Relaxed structures: Fm-3m PbSe(111) on P63mc ZnS(10-10) [4H polytype]

6 cells of PbSe(111) on 2 of ZnS(10-10), with [11-2] along [1-210]; the film is strained by +0.9% and −4.7% in the plane and +2.6% along its normal. The learned potential PET-MAD placed the film on the substrate, for up to three pairs of terminations. DFT then relaxed up to 6 Å on each side of the interface, with the rest of the substrate held and the rest of the film rigid, and the same atoms of each slab alone.

The strained slab of Fm-3m PbSe(111) alone (42 Pb and 42 Se atoms), relaxed in r2SCAN+rVV10:
84
Lattice="7.5918 0 0 0 12.425 0 0 0 38.4" pbc="T T F"
Pb 0.122 1.693 6.84
Pb 0.122 5.834 6.84
Pb 0.122 9.976 6.839
Se 1.509 3.764 8.182
Se 1.509 7.906 8.182
Se 1.509 12.047 8.182
Se 5.389 1.692 8.335
Se 5.389 5.833 8.335
Se 5.389 9.975 8.335
Pb 6.612 3.763 10.03
Pb 6.612 7.905 10.031
Pb 6.612 12.047 10.031
Pb 2.874 1.691 10.186
Pb 2.873 5.833 10.186
Pb 2.874 9.975 10.186
Se 4.159 3.762 11.875
Se 4.159 7.903 11.875
Se 4.159 12.045 11.875
Se 0.44 1.69 11.966
Se 0.44 5.832 11.966
Se 0.44 9.973 11.966
Pb 5.54 1.689 13.735
Pb 1.745 3.76 13.735
Pb 5.54 5.83 13.735
Pb 1.745 7.901 13.735
Pb 5.54 9.972 13.735
Pb 1.745 12.043 13.735
Se 3.01 1.689 15.555
Se 6.806 3.76 15.555
Se 3.01 5.83 15.555
Se 6.806 7.901 15.555
Se 3.01 9.972 15.555
Se 6.806 12.043 15.555
Pb 0.479 1.689 17.376
Pb 4.275 3.76 17.376
Pb 0.479 5.83 17.376
Pb 4.275 7.901 17.376
Pb 0.479 9.972 17.376
Pb 4.275 12.043 17.376
Se 5.54 1.689 19.197
Se 1.745 3.76 19.197
Se 5.54 5.83 19.197
Se 1.745 7.901 19.197
Se 5.54 9.972 19.197
Se 1.745 12.043 19.197
Pb 3.01 1.689 21.018
Pb 6.806 3.76 21.018
Pb 3.01 5.83 21.018
Pb 6.806 7.901 21.018
Pb 3.01 9.972 21.018
Pb 6.806 12.043 21.018
Se 0.479 1.689 22.838
Se 4.275 3.76 22.838
Se 0.479 5.83 22.838
Se 4.275 7.901 22.838
Se 0.479 9.972 22.838
Se 4.275 12.043 22.838
Pb 5.54 1.689 24.659
Pb 1.745 3.76 24.659
Pb 5.54 5.83 24.659
Pb 1.745 7.901 24.659
Pb 5.54 9.972 24.659
Pb 1.745 12.043 24.659
Se 6.828 3.758 26.423
Se 6.828 7.899 26.423
Se 6.828 12.041 26.423
Se 3.155 1.686 26.535
Se 3.155 5.828 26.535
Se 3.155 9.97 26.535
Pb 4.415 3.758 28.251
Pb 4.415 7.9 28.251
Pb 4.415 12.042 28.251
Pb 0.659 1.689 28.374
Pb 0.659 5.83 28.374
Pb 0.659 9.972 28.374
Se 1.866 3.76 30.065
Se 1.866 7.901 30.065
Se 1.866 12.043 30.065
Se 5.843 1.686 30.272
Se 5.843 5.827 30.272
Se 5.843 9.969 30.272
Pb 7.196 3.758 31.655
Pb 7.196 7.9 31.655
Pb 7.196 12.042 31.655
